Relaxed structures from a DFT study of these cases:
- a 2-atom Pt cluster on bare tetragonal W2N(001), of the β-Mo2N type
- a single Pt adatom on bare tetragonal W2N(001), of the β-Mo2N type
- a 3-atom Pt cluster on bare tetragonal W2N(001), of the β-Mo2N type
- a 4-atom Pt cluster on bare tetragonal W2N(001), of the β-Mo2N type
- a 5-atom Pt cluster on bare tetragonal W2N(001), of the β-Mo2N type
- a 6-atom Pt cluster on bare tetragonal W2N(001), of the β-Mo2N type

They can include metastable forms and reference structures, such as a clean host or a free molecule. Learned potentials proposed many of the starting structures, and made any amorphous part.

A slab (N32Pt3W64), relaxed in PBEsol with the first 48 atoms held:
99
Lattice="12.1025 0 0 0 12.1025 0 0 0 24.8" pbc="T T F"
W 3.026 0 2
W 9.077 0 2
W 0 3.026 2
W 6.051 3.026 2
W 3.026 6.051 2
W 9.077 6.051 2
W 0 9.077 2
W 6.051 9.077 2
N 4.538 1.513 2.143
N 10.59 1.513 2.143
N 1.513 4.538 2.143
N 7.564 4.538 2.143
N 4.538 7.564 2.143
N 10.59 7.564 2.143
N 1.513 10.59 2.143
N 7.564 10.59 2.143
W 0 0 2.286
W 6.051 0 2.286
W 3.026 3.026 2.286
W 9.077 3.026 2.286
W 0 6.051 2.286
W 6.051 6.051 2.286
W 3.026 9.077 2.286
W 9.077 9.077 2.286
W 1.513 1.513 3.96
W 7.564 1.513 3.96
W 4.538 4.538 3.96
W 10.59 4.538 3.96
W 1.513 7.564 3.96
W 7.564 7.564 3.96
W 4.538 10.59 3.96
W 10.59 10.59 3.96
N 3.026 0 4.103
N 9.077 0 4.103
N 0 3.026 4.103
N 6.051 3.026 4.103
N 3.026 6.051 4.103
N 9.077 6.051 4.103
N 0 9.077 4.103
N 6.051 9.077 4.103
W 4.538 1.513 4.246
W 10.59 1.513 4.246
W 1.513 4.538 4.246
W 7.564 4.538 4.246
W 4.538 7.564 4.246
W 10.59 7.564 4.246
W 1.513 10.59 4.246
W 7.564 10.59 4.246
W 6.06 0.024 6.126
N 1.509 1.505 6.091
N 7.571 1.517 6.074
W 3.049 3.034 6.127
W 9.09 3.034 6.135
N 4.542 4.545 6.075
N 10.589 4.538 6.073
W 12.095 6.042 6.13
W 6.059 6.064 6.136
N 1.503 7.556 6.054
N 7.563 7.563 6.073
W 3.015 9.072 6.108
W 9.068 9.069 6.129
N 4.531 10.586 6.092
N 10.582 10.579 6.054
W 12.099 12.092 6.112
W 3.049 0.023 6.341
W 6.062 3.037 6.324
W 12.098 3.01 6.335
W 9.06 6.034 6.329
W 3.023 6.056 6.317
W 12.065 9.039 6.294
W 6.036 9.073 6.335
W 9.083 12.101 6.317
W 1.47 10.544 7.941
W 4.56 1.536 7.954
W 10.575 1.496 7.977
W 1.504 4.543 7.953
W 7.559 4.533 7.976
W 10.57 7.547 7.96
W 4.52 7.551 7.976
W 7.572 10.58 7.953
W 7.598 1.524 8.067
W 1.625 1.651 8.118
W 10.583 4.522 8.072
W 4.55 4.573 8.068
W 1.446 7.534 8.054
W 7.547 7.557 8.072
W 10.565 10.528 8.054
W 4.683 10.705 8.118
N 9.069 3.046 8.35
N 12.076 6.022 8.341
N 3.016 8.959 8.276
N 9.05 9.053 8.339
N 11.988 12.099 8.283
N 6.113 0.06 8.36
N 3.084 3.085 8.36
N 6.071 6.043 8.35
Pt 1.147 0.063 10.006
Pt 3.101 10.209 10.003
Pt 2.735 11.794 11.857

A slab (N32Pt3W64, net moment 1 μB), relaxed in PBEsol with the first 48 atoms held:
99
Lattice="12.1025 0 0 0 12.1025 0 0 0 24.8" pbc="T T F"
W 3.026 0 2
W 9.077 0 2
W 0 3.026 2
W 6.051 3.026 2
W 3.026 6.051 2
W 9.077 6.051 2
W 0 9.077 2
W 6.051 9.077 2
N 4.538 1.513 2.143
N 10.59 1.513 2.143
N 1.513 4.538 2.143
N 7.564 4.538 2.143
N 4.538 7.564 2.143
N 10.59 7.564 2.143
N 1.513 10.59 2.143
N 7.564 10.59 2.143
W 0 0 2.286
W 6.051 0 2.286
W 3.026 3.026 2.286
W 9.077 3.026 2.286
W 0 6.051 2.286
W 6.051 6.051 2.286
W 3.026 9.077 2.286
W 9.077 9.077 2.286
W 1.513 1.513 3.96
W 7.564 1.513 3.96
W 4.538 4.538 3.96
W 10.59 4.538 3.96
W 1.513 7.564 3.96
W 7.564 7.564 3.96
W 4.538 10.59 3.96
W 10.59 10.59 3.96
N 3.026 0 4.103
N 9.077 0 4.103
N 0 3.026 4.103
N 6.051 3.026 4.103
N 3.026 6.051 4.103
N 9.077 6.051 4.103
N 0 9.077 4.103
N 6.051 9.077 4.103
W 4.538 1.513 4.246
W 10.59 1.513 4.246
W 1.513 4.538 4.246
W 7.564 4.538 4.246
W 4.538 7.564 4.246
W 10.59 7.564 4.246
W 1.513 10.59 4.246
W 7.564 10.59 4.246
W 6.044 0.004 6.135
N 1.514 1.512 6.066
N 7.555 1.522 6.068
W 3.03 3.018 6.135
W 9.072 3.032 6.134
N 4.548 4.529 6.068
N 10.59 4.538 6.065
W 6.058 6.047 6.134
W 0.004 6.053 6.122
N 1.517 7.56 6.07
N 7.564 7.564 6.065
W 3.024 9.073 6.121
W 9.079 9.081 6.121
N 4.538 10.591 6.065
N 10.586 10.594 6.07
W 12.099 12.101 6.121
W 3.052 0.027 6.311
W 9.065 0.013 6.315
W -0.001 3.025 6.327
W 6.052 3.026 6.331
W 3.038 6.039 6.316
W 9.047 6.022 6.309
W -0.001 9.076 6.303
W 6.051 9.077 6.327
W 4.534 1.509 7.976
W 10.587 1.506 7.967
W 1.516 4.545 7.967
W 7.569 4.544 7.977
W 4.531 7.562 7.967
W 10.619 7.594 8.016
W 1.487 10.563 8.01
W 7.571 10.593 7.967
W 1.526 1.518 8.063
W 7.577 1.499 8.064
W 10.575 4.536 8.062
W 4.525 4.552 8.064
W 7.561 7.549 8.062
W 1.485 7.584 8.097
W 4.544 10.604 8.062
W 10.612 10.563 8.097
N 6.05 0.009 8.342
N 12.096 0.038 8.282
N 3.035 3.025 8.342
N 9.068 3.026 8.341
N 0.006 6.01 8.283
N 6.051 6.043 8.341
N 3.063 9.07 8.281
N 9.036 9.083 8.282
Pt 0.002 9.079 9.713
Pt 0.055 9.136 12.06
Pt 0.451 9.536 14.307

A slab (N32Pt3W64), relaxed in r2SCAN+rVV10 with the first 48 atoms held:
99
Lattice="12.1025 0 0 0 12.1025 0 0 0 24.8" pbc="T T F"
W 3.026 0 2
W 9.077 0 2
W 0 3.026 2
W 6.051 3.026 2
W 3.026 6.051 2
W 9.077 6.051 2
W 0 9.077 2
W 6.051 9.077 2
N 4.538 1.513 2.143
N 10.59 1.513 2.143
N 1.513 4.538 2.143
N 7.564 4.538 2.143
N 4.538 7.564 2.143
N 10.59 7.564 2.143
N 1.513 10.59 2.143
N 7.564 10.59 2.143
W 0 0 2.286
W 6.051 0 2.286
W 3.026 3.026 2.286
W 9.077 3.026 2.286
W 0 6.051 2.286
W 6.051 6.051 2.286
W 3.026 9.077 2.286
W 9.077 9.077 2.286
W 1.513 1.513 3.96
W 7.564 1.513 3.96
W 4.538 4.538 3.96
W 10.59 4.538 3.96
W 1.513 7.564 3.96
W 7.564 7.564 3.96
W 4.538 10.59 3.96
W 10.59 10.59 3.96
N 3.026 0 4.103
N 9.077 0 4.103
N 0 3.026 4.103
N 6.051 3.026 4.103
N 3.026 6.051 4.103
N 9.077 6.051 4.103
N 0 9.077 4.103
N 6.051 9.077 4.103
W 4.538 1.513 4.246
W 10.59 1.513 4.246
W 1.513 4.538 4.246
W 7.564 4.538 4.246
W 4.538 7.564 4.246
W 10.59 7.564 4.246
W 1.513 10.59 4.246
W 7.564 10.59 4.246
W 9.065 3.038 6.048
W 6.065 0.012 6.141
N 1.518 1.504 6.062
N 7.586 1.519 6.086
W 3.021 3.023 6.084
N 4.527 4.538 6.08
N 10.584 4.517 6.086
W 12.091 6.038 6.141
W 6.038 6.065 6.14
N 1.504 7.558 6.073
N 7.565 7.576 6.08
W 3.024 9.078 6.12
W 9.08 9.081 6.083
N 4.545 10.599 6.073
N 10.599 10.585 6.062
W 0.006 12.096 6.142
W 0.003 3.009 6.337
W 6.041 3.007 6.303
W 3.043 6.074 6.34
W 9.096 6.061 6.303
W 0.054 9.124 6.321
W 6.028 9.06 6.34
W 2.979 12.049 6.321
W 9.095 12.1 6.337
W 4.484 1.534 7.998
W 10.556 1.547 7.969
W 1.528 4.511 7.954
W 4.53 7.572 7.984
W 10.568 7.619 7.998
W 1.525 10.578 7.989
W 7.592 10.574 7.954
W 7.398 1.419 8.112
W 1.48 1.484 8.067
W 4.666 4.505 8.104
W 10.683 4.704 8.112
W 7.598 7.436 8.104
W 1.526 7.57 8.072
W 4.532 10.577 8.072
W 10.618 10.623 8.067
N 2.989 3.04 8.247
N 9.119 2.984 8.155
W 7.619 4.484 8.195
N 9.062 9.114 8.246
N 5.999 6.103 8.339
N 0.092 6.111 8.355
N 3.018 9.085 8.37
N 5.992 12.011 8.355
N 0.013 12.09 8.378
Pt 5.931 2.878 9.761
Pt 9.225 6.172 9.761
Pt 7.726 4.377 10.722

A slab (N32Pt3W64), relaxed in RPBE with the first 48 atoms held:
99
Lattice="12.1025 0 0 0 12.1025 0 0 0 24.8" pbc="T T F"
W 3.026 0 2
W 9.077 0 2
W 0 3.026 2
W 6.051 3.026 2
W 3.026 6.051 2
W 9.077 6.051 2
W 0 9.077 2
W 6.051 9.077 2
N 4.538 1.513 2.143
N 10.59 1.513 2.143
N 1.513 4.538 2.143
N 7.564 4.538 2.143
N 4.538 7.564 2.143
N 10.59 7.564 2.143
N 1.513 10.59 2.143
N 7.564 10.59 2.143
W 0 0 2.286
W 6.051 0 2.286
W 3.026 3.026 2.286
W 9.077 3.026 2.286
W 0 6.051 2.286
W 6.051 6.051 2.286
W 3.026 9.077 2.286
W 9.077 9.077 2.286
W 1.513 1.513 3.96
W 7.564 1.513 3.96
W 4.538 4.538 3.96
W 10.59 4.538 3.96
W 1.513 7.564 3.96
W 7.564 7.564 3.96
W 4.538 10.59 3.96
W 10.59 10.59 3.96
N 3.026 0 4.103
N 9.077 0 4.103
N 0 3.026 4.103
N 6.051 3.026 4.103
N 3.026 6.051 4.103
N 9.077 6.051 4.103
N 0 9.077 4.103
N 6.051 9.077 4.103
W 4.538 1.513 4.246
W 10.59 1.513 4.246
W 1.513 4.538 4.246
W 7.564 4.538 4.246
W 4.538 7.564 4.246
W 10.59 7.564 4.246
W 1.513 10.59 4.246
W 7.564 10.59 4.246
N 1.515 1.511 6.122
N 7.573 1.511 6.134
N 4.535 4.545 6.134
N 10.591 4.53 6.134
N 1.51 7.563 6.124
N 7.557 7.568 6.134
N 4.539 10.593 6.124
N 10.592 10.588 6.122
W 6.064 0.005 6.201
W 12.101 0.002 6.204
W 3.026 3.035 6.192
W 9.072 3.03 6.206
W 12.098 6.038 6.201
W 6.052 6.05 6.217
W 3.028 9.074 6.202
W 9.068 9.076 6.192
W 9.089 0.003 6.41
W 6.046 3.021 6.371
W 12.1 3.013 6.41
W 3.029 6.063 6.41
W 9.082 6.056 6.371
W 0.04 9.116 6.381
W 6.04 9.074 6.41
W 2.987 12.062 6.381
W 4.519 1.507 8.109
W 10.584 1.519 8.093
W 1.515 4.533 8.073
W 4.539 7.564 8.093
W 10.596 7.584 8.109
W 1.516 10.587 8.086
W 7.569 10.587 8.072
W 1.499 1.493 8.158
W 7.468 1.538 8.201
W 4.598 4.468 8.201
W 10.565 4.635 8.201
W 7.636 7.505 8.201
W 1.522 7.578 8.159
W 4.525 10.581 8.159
W 10.61 10.604 8.158
N 2.979 3.023 8.413
N 9.132 2.97 8.398
W 7.577 4.526 8.373
N 0.053 6.065 8.432
N 5.999 6.104 8.429
N 9.08 9.124 8.413
N 6.038 12.049 8.432
N 3.015 9.088 8.5
N 0.014 12.089 8.502
Pt 5.902 2.879 9.937
Pt 9.223 6.2 9.937
Pt 7.612 4.49 10.969

A slab (N32Pt3W64), relaxed in RPBE with the first 48 atoms held:
99
Lattice="12.1025 0 0 0 12.1025 0 0 0 24.8" pbc="T T F"
W 3.026 0 2
W 9.077 0 2
W 0 3.026 2
W 6.051 3.026 2
W 3.026 6.051 2
W 9.077 6.051 2
W 0 9.077 2
W 6.051 9.077 2
N 4.538 1.513 2.143
N 10.59 1.513 2.143
N 1.513 4.538 2.143
N 7.564 4.538 2.143
N 4.538 7.564 2.143
N 10.59 7.564 2.143
N 1.513 10.59 2.143
N 7.564 10.59 2.143
W 0 0 2.286
W 6.051 0 2.286
W 3.026 3.026 2.286
W 9.077 3.026 2.286
W 0 6.051 2.286
W 6.051 6.051 2.286
W 3.026 9.077 2.286
W 9.077 9.077 2.286
W 1.513 1.513 3.96
W 7.564 1.513 3.96
W 4.538 4.538 3.96
W 10.59 4.538 3.96
W 1.513 7.564 3.96
W 7.564 7.564 3.96
W 4.538 10.59 3.96
W 10.59 10.59 3.96
N 3.026 0 4.103
N 9.077 0 4.103
N 0 3.026 4.103
N 6.051 3.026 4.103
N 3.026 6.051 4.103
N 9.077 6.051 4.103
N 0 9.077 4.103
N 6.051 9.077 4.103
W 4.538 1.513 4.246
W 10.59 1.513 4.246
W 1.513 4.538 4.246
W 7.564 4.538 4.246
W 4.538 7.564 4.246
W 10.59 7.564 4.246
W 1.513 10.59 4.246
W 7.564 10.59 4.246
N 7.57 1.517 6.14
N 4.543 4.544 6.141
N 10.592 4.538 6.137
N 1.504 7.558 6.114
N 7.564 7.566 6.137
N 10.584 10.581 6.114
W 6.055 0.017 6.209
N 1.511 1.503 6.155
W 3.042 3.028 6.21
W 9.091 3.032 6.214
W 12.098 6.043 6.202
W 6.057 6.066 6.214
W 3.009 9.08 6.201
W 9.068 9.072 6.202
N 4.529 10.588 6.155
W 0.004 12.085 6.204
W 3.037 0.011 6.443
W 9.085 0.004 6.403
W 6.065 3.039 6.411
W 12.1 3.009 6.424
W 9.061 6.035 6.416
W 3.029 6.058 6.403
W 6.035 9.075 6.424
W 12.083 9.057 6.385
W 4.561 1.536 8.068
W 10.574 1.501 8.096
W 1.506 4.545 8.07
W 7.56 4.534 8.093
W 4.525 7.55 8.096
W 10.578 7.554 8.072
W 1.485 10.56 8.113
W 7.572 10.582 8.069
W 7.594 1.521 8.175
W 1.61 1.631 8.235
W 10.585 4.528 8.179
W 4.547 4.569 8.175
W 1.455 7.541 8.155
W 7.553 7.559 8.179
W 10.57 10.535 8.156
W 4.66 10.688 8.235
N 12 0.005 8.445
N 3.027 8.974 8.44
N 6.108 0.052 8.511
N 9.068 3.046 8.506
N 3.077 3.081 8.511
N 6.071 6.043 8.506
N 12.084 6.031 8.492
N 9.057 9.059 8.491
Pt 1.16 0.127 10.239
Pt 3.161 10.227 10.238
Pt 2.768 11.834 12.125

A slab (N32Pt4W64), relaxed in PBEsol with the first 48 atoms held:
100
Lattice="12.1025 0 0 0 12.1025 0 0 0 24.8" pbc="T T F"
W 3.026 0 2
W 9.077 0 2
W 0 3.026 2
W 6.051 3.026 2
W 3.026 6.051 2
W 9.077 6.051 2
W 0 9.077 2
W 6.051 9.077 2
N 4.538 1.513 2.143
N 10.59 1.513 2.143
N 1.513 4.538 2.143
N 7.564 4.538 2.143
N 4.538 7.564 2.143
N 10.59 7.564 2.143
N 1.513 10.59 2.143
N 7.564 10.59 2.143
W 0 0 2.286
W 6.051 0 2.286
W 3.026 3.026 2.286
W 9.077 3.026 2.286
W 0 6.051 2.286
W 6.051 6.051 2.286
W 3.026 9.077 2.286
W 9.077 9.077 2.286
W 1.513 1.513 3.96
W 7.564 1.513 3.96
W 4.538 4.538 3.96
W 10.59 4.538 3.96
W 1.513 7.564 3.96
W 7.564 7.564 3.96
W 4.538 10.59 3.96
W 10.59 10.59 3.96
N 3.026 0 4.103
N 9.077 0 4.103
N 0 3.026 4.103
N 6.051 3.026 4.103
N 3.026 6.051 4.103
N 9.077 6.051 4.103
N 0 9.077 4.103
N 6.051 9.077 4.103
W 4.538 1.513 4.246
W 10.59 1.513 4.246
W 1.513 4.538 4.246
W 7.564 4.538 4.246
W 4.538 7.564 4.246
W 10.59 7.564 4.246
W 1.513 10.59 4.246
W 7.564 10.59 4.246
W 3.041 9.087 5.892
W 12.056 0.02 6.143
N 1.497 1.522 6.051
N 7.565 1.505 6.066
W 3.025 3.019 6.074
W 9.077 3.023 6.113
N 4.551 4.522 6.068
N 10.58 4.538 6.065
W 6.083 6.017 6.14
W 12.092 6.048 6.136
N 1.53 7.574 6.125
N 7.569 7.563 6.085
W 9.083 9.079 6.113
N 4.516 10.598 6.069
N 10.587 10.597 6.084
W 6.051 12.097 6.147
W 9.086 0.012 6.329
W 3.068 0.057 6.29
W 6.069 3.028 6.324
W 12.068 2.985 6.31
W 2.996 6.009 6.271
W 9.057 6.039 6.341
W 12.073 9.037 6.292
W 6.078 9.122 6.283
N 3.034 9.19 7.897
W 1.505 10.558 7.944
W 1.512 1.44 8.041
W 4.51 1.518 7.964
W 10.574 1.527 7.983
W 1.596 4.55 8.009
W 7.585 4.532 7.984
W 10.66 7.655 8.022
W 7.552 10.514 8.023
W 7.58 1.523 8.059
W 10.606 4.527 8.057
W 4.523 4.654 8.102
W 4.428 7.622 8.068
W 7.379 7.622 8.108
W 10.706 10.546 8.114
W 4.69 10.671 8.099
N 3.038 2.977 8.22
W 1.436 7.435 8.179
N 12.069 0.051 8.338
N 9.087 3.031 8.347
N 6.092 5.998 8.331
N 12.048 5.987 8.33
N 9.075 9.064 8.25
N 6.118 0.083 8.357
Pt 3 5.89 9.791
Pt 5.719 9.047 9.829
Pt 0.322 9.126 9.799
Pt 2.995 8.442 10.246

A slab (N32Pt4W64), relaxed in PBEsol with the first 48 atoms held:
100
Lattice="12.1025 0 0 0 12.1025 0 0 0 24.8" pbc="T T F"
W 3.026 0 2
W 9.077 0 2
W 0 3.026 2
W 6.051 3.026 2
W 3.026 6.051 2
W 9.077 6.051 2
W 0 9.077 2
W 6.051 9.077 2
N 4.538 1.513 2.143
N 10.59 1.513 2.143
N 1.513 4.538 2.143
N 7.564 4.538 2.143
N 4.538 7.564 2.143
N 10.59 7.564 2.143
N 1.513 10.59 2.143
N 7.564 10.59 2.143
W 0 0 2.286
W 6.051 0 2.286
W 3.026 3.026 2.286
W 9.077 3.026 2.286
W 0 6.051 2.286
W 6.051 6.051 2.286
W 3.026 9.077 2.286
W 9.077 9.077 2.286
W 1.513 1.513 3.96
W 7.564 1.513 3.96
W 4.538 4.538 3.96
W 10.59 4.538 3.96
W 1.513 7.564 3.96
W 7.564 7.564 3.96
W 4.538 10.59 3.96
W 10.59 10.59 3.96
N 3.026 0 4.103
N 9.077 0 4.103
N 0 3.026 4.103
N 6.051 3.026 4.103
N 3.026 6.051 4.103
N 9.077 6.051 4.103
N 0 9.077 4.103
N 6.051 9.077 4.103
W 4.538 1.513 4.246
W 10.59 1.513 4.246
W 1.513 4.538 4.246
W 7.564 4.538 4.246
W 4.538 7.564 4.246
W 10.59 7.564 4.246
W 1.513 10.59 4.246
W 7.564 10.59 4.246
W 0 0 5.829
W 6.051 0 6.136
N 1.509 1.498 6.087
N 7.557 1.522 6.069
W 3.037 3.04 6.14
W 9.049 3.071 6.136
N 4.545 4.54 6.071
N 10.586 4.543 6.089
W 0 6.051 6.134
W 6.051 6.051 6.12
N 1.517 7.56 6.089
N 7.558 7.563 6.071
W 3.054 9.031 6.136
W 9.065 9.062 6.139
N 4.546 10.581 6.069
N 10.594 10.605 6.087
W 3.086 0.049 6.283
W 6.067 3.023 6.338
W 0.071 3.067 6.287
W 9.07 6.038 6.339
W 3.032 6.064 6.339
W 12.03 9.035 6.287
W 6.035 9.08 6.338
W 9.017 12.054 6.283
N 0.001 0 7.797
W 10.603 1.437 7.971
W 4.53 1.478 7.988
W 1.429 4.485 8.035
W 7.556 4.556 7.983
W 4.547 7.547 7.983
W 10.673 7.618 8.035
W 7.572 10.625 7.988
W 1.501 10.665 7.97
W 7.653 1.477 8.067
W 1.647 1.603 8.144
W 10.646 4.366 8.116
W 4.558 4.561 8.066
W 7.544 7.542 8.066
W 1.456 7.736 8.115
W 10.456 10.5 8.145
W 4.448 10.626 8.067
N 6.051 0 8.313
N 3.113 3.084 8.342
N 9.009 3.052 8.328
N 0 6.051 8.269
N 3.094 9.05 8.327
N 8.99 9.019 8.342
N 6.051 6.051 8.364
Pt 12.045 2.623 9.796
Pt 0.057 9.48 9.795
Pt 1.359 0.013 10.147
Pt 10.754 12.088 10.149

A slab (N32Pt4W64), relaxed in PBEsol with the first 48 atoms held:
100
Lattice="12.1025 0 0 0 12.1025 0 0 0 24.8" pbc="T T F"
W 3.026 0 2
W 9.077 0 2
W 0 3.026 2
W 6.051 3.026 2
W 3.026 6.051 2
W 9.077 6.051 2
W 0 9.077 2
W 6.051 9.077 2
N 4.538 1.513 2.143
N 10.59 1.513 2.143
N 1.513 4.538 2.143
N 7.564 4.538 2.143
N 4.538 7.564 2.143
N 10.59 7.564 2.143
N 1.513 10.59 2.143
N 7.564 10.59 2.143
W 0 0 2.286
W 6.051 0 2.286
W 3.026 3.026 2.286
W 9.077 3.026 2.286
W 0 6.051 2.286
W 6.051 6.051 2.286
W 3.026 9.077 2.286
W 9.077 9.077 2.286
W 1.513 1.513 3.96
W 7.564 1.513 3.96
W 4.538 4.538 3.96
W 10.59 4.538 3.96
W 1.513 7.564 3.96
W 7.564 7.564 3.96
W 4.538 10.59 3.96
W 10.59 10.59 3.96
N 3.026 0 4.103
N 9.077 0 4.103
N 0 3.026 4.103
N 6.051 3.026 4.103
N 3.026 6.051 4.103
N 9.077 6.051 4.103
N 0 9.077 4.103
N 6.051 9.077 4.103
W 4.538 1.513 4.246
W 10.59 1.513 4.246
W 1.513 4.538 4.246
W 7.564 4.538 4.246
W 4.538 7.564 4.246
W 10.59 7.564 4.246
W 1.513 10.59 4.246
W 7.564 10.59 4.246
W 0.002 0 6.13
W 6.041 0.003 6.11
N 1.512 1.516 6.063
N 7.569 1.51 6.061
W 3.04 3.024 6.117
W 9.077 3.027 6.13
N 4.548 4.536 6.072
N 10.593 4.538 6.062
W 6.051 6.05 6.115
W 12.101 6.066 6.117
N 1.51 7.573 6.072
N 7.572 7.558 6.06
W 3.024 9.077 6.115
W 9.08 9.067 6.111
N 4.532 10.599 6.06
N 10.587 10.595 6.061
W 3.017 0.005 6.324
W 9.121 0.044 6.298
W 6.061 3.021 6.324
W 12.078 3.001 6.309
W 3.015 6.041 6.287
W 9.082 6.042 6.323
W 6.062 9.088 6.277
W 12.097 9.086 6.324
W 4.542 1.511 7.965
W 10.591 1.514 7.973
W 1.477 4.503 8.001
W 7.558 4.548 7.976
W 10.588 7.567 7.964
W 1.523 10.584 7.976
W 7.574 10.6 8.005
W 1.492 1.5 8.057
W 7.581 1.52 8.055
W 10.576 4.518 8.056
W 4.456 4.569 8.097
W 1.543 7.482 8.097
W 7.5 7.631 8.086
W 4.604 10.525 8.086
W 10.597 10.606 8.055
W 4.544 7.569 8.192
N 6.049 0.04 8.272
N 12.089 0.007 8.346
N 3.016 2.974 8.285
N 9.084 3.013 8.346
N 6.092 5.998 8.262
N 12.051 6.041 8.285
N 2.973 9.118 8.263
N 9.117 9.074 8.273
Pt 2.929 5.955 9.711
Pt 6.228 9.255 9.752
Pt 4.525 7.549 10.744
Pt 5.955 9.001 12.178

A slab (N32Pt4W64), relaxed in PBEsol with the first 48 atoms held:
100
Lattice="12.1025 0 0 0 12.1025 0 0 0 24.8" pbc="T T F"
W 3.026 0 2
W 9.077 0 2
W 0 3.026 2
W 6.051 3.026 2
W 3.026 6.051 2
W 9.077 6.051 2
W 0 9.077 2
W 6.051 9.077 2
N 4.538 1.513 2.143
N 10.59 1.513 2.143
N 1.513 4.538 2.143
N 7.564 4.538 2.143
N 4.538 7.564 2.143
N 10.59 7.564 2.143
N 1.513 10.59 2.143
N 7.564 10.59 2.143
W 0 0 2.286
W 6.051 0 2.286
W 3.026 3.026 2.286
W 9.077 3.026 2.286
W 0 6.051 2.286
W 6.051 6.051 2.286
W 3.026 9.077 2.286
W 9.077 9.077 2.286
W 1.513 1.513 3.96
W 7.564 1.513 3.96
W 4.538 4.538 3.96
W 10.59 4.538 3.96
W 1.513 7.564 3.96
W 7.564 7.564 3.96
W 4.538 10.59 3.96
W 10.59 10.59 3.96
N 3.026 0 4.103
N 9.077 0 4.103
N 0 3.026 4.103
N 6.051 3.026 4.103
N 3.026 6.051 4.103
N 9.077 6.051 4.103
N 0 9.077 4.103
N 6.051 9.077 4.103
W 4.538 1.513 4.246
W 10.59 1.513 4.246
W 1.513 4.538 4.246
W 7.564 4.538 4.246
W 4.538 7.564 4.246
W 10.59 7.564 4.246
W 1.513 10.59 4.246
W 7.564 10.59 4.246
N 7.577 1.523 6.046
N 4.556 4.538 6.044
W 6.084 -0.001 6.092
N 1.502 1.514 6.083
W 3.025 3.069 6.092
W 9.074 3.063 6.107
N 10.574 4.55 6.066
W 12.088 6.048 6.101
W 6.067 6.052 6.098
N 1.51 7.553 6.076
N 7.556 7.561 6.053
W 9.066 9.073 6.119
N 4.544 10.57 6.079
N 10.582 10.583 6.08
W 12.024 0.05 6.166
W 3.06 9.002 6.154
W 3.046 12.09 6.242
W 0.021 3.025 6.282
W 6.105 3.065 6.297
W 3.062 6.055 6.29
W 9.063 6.059 6.326
W 12.066 9.032 6.347
W 6.042 9.09 6.323
W 9.034 12.078 6.294
W 1.551 10.675 7.838
W 7.517 10.572 7.946
W 4.498 1.494 7.968
W 7.572 1.546 8.037
W 1.462 4.488 7.996
W 4.611 4.534 8.033
W 7.559 4.536 7.98
W 7.532 7.567 8.048
W 10.592 7.554 7.971
W 1.721 1.613 8.121
W 10.636 4.429 8.089
W 1.546 7.37 8.147
W 4.455 7.459 8.091
W 10.416 10.585 8.143
W 4.6 10.786 8.117
W 10.452 1.418 8.175
N 6.141 0.062 8.305
N 3.124 3.147 8.282
N 9.034 3.064 8.307
N 12.037 6.04 8.273
N 6.082 6.057 8.327
N 9.02 9.036 8.336
N 3.022 7.361 9.418
N 10.329 12.045 9.438
Pt 0.255 0.006 9.575
Pt 3.007 9.374 9.568
Pt 0.053 2.914 9.683
Pt 2.92 12.005 9.735

A slab (N32Pt4W64, net moment 0.2 μB), relaxed in r2SCAN+rVV10 with the first 48 atoms held:
100
Lattice="12.1025 0 0 0 12.1025 0 0 0 24.8" pbc="T T F"
W 3.026 0 2
W 9.077 0 2
W 0 3.026 2
W 6.051 3.026 2
W 3.026 6.051 2
W 9.077 6.051 2
W 0 9.077 2
W 6.051 9.077 2
N 4.538 1.513 2.143
N 10.59 1.513 2.143
N 1.513 4.538 2.143
N 7.564 4.538 2.143
N 4.538 7.564 2.143
N 10.59 7.564 2.143
N 1.513 10.59 2.143
N 7.564 10.59 2.143
W 0 0 2.286
W 6.051 0 2.286
W 3.026 3.026 2.286
W 9.077 3.026 2.286
W 0 6.051 2.286
W 6.051 6.051 2.286
W 3.026 9.077 2.286
W 9.077 9.077 2.286
W 1.513 1.513 3.96
W 7.564 1.513 3.96
W 4.538 4.538 3.96
W 10.59 4.538 3.96
W 1.513 7.564 3.96
W 7.564 7.564 3.96
W 4.538 10.59 3.96
W 10.59 10.59 3.96
N 3.026 0 4.103
N 9.077 0 4.103
N 0 3.026 4.103
N 6.051 3.026 4.103
N 3.026 6.051 4.103
N 9.077 6.051 4.103
N 0 9.077 4.103
N 6.051 9.077 4.103
W 4.538 1.513 4.246
W 10.59 1.513 4.246
W 1.513 4.538 4.246
W 7.564 4.538 4.246
W 4.538 7.564 4.246
W 10.59 7.564 4.246
W 1.513 10.59 4.246
W 7.564 10.59 4.246
W 3.045 9.077 5.879
W 3.016 3.017 6.035
N 1.498 1.519 6.057
N 7.559 1.502 6.072
W 9.074 3.028 6.111
N 4.546 4.515 6.081
N 10.579 4.537 6.069
W 6.087 6.021 6.149
W 12.092 6.053 6.144
N 1.53 7.576 6.134
N 7.575 7.563 6.091
W 9.081 9.079 6.078
N 4.506 10.589 6.079
N 10.585 10.596 6.096
W 12.047 0.029 6.158
W 6.053 12.094 6.153
W 9.082 0.014 6.345
W 3.082 0.065 6.303
W 6.077 3.039 6.345
W 12.066 2.985 6.324
W 3 6.008 6.29
W 12.053 9.021 6.308
W 6.078 9.124 6.301
W 9.06 6.04 6.367
N 3.028 9.206 7.888
W 1.502 10.559 7.928
W 4.488 1.523 7.964
W 10.561 1.537 7.987
W 1.607 4.537 8.008
W 7.588 4.525 7.991
W 10.655 7.674 8.023
W 7.566 10.501 8.021
W 1.507 1.414 8.055
W 7.587 1.526 8.072
W 10.626 4.529 8.069
W 4.548 4.695 8.122
W 7.344 7.61 8.122
W 4.394 7.653 8.083
W 10.738 10.571 8.133
W 4.728 10.705 8.111
N 3.035 2.983 8.176
W 1.424 7.427 8.191
N 9.079 9.066 8.217
N 6.141 0.111 8.389
N 12.063 0.065 8.38
N 9.093 3.046 8.371
N 6.092 6.004 8.377
N 12.042 5.986 8.363
Pt 2.974 5.819 9.826
Pt 0.362 9.134 9.828
Pt 5.706 9.056 9.86
Pt 3.021 8.366 10.304
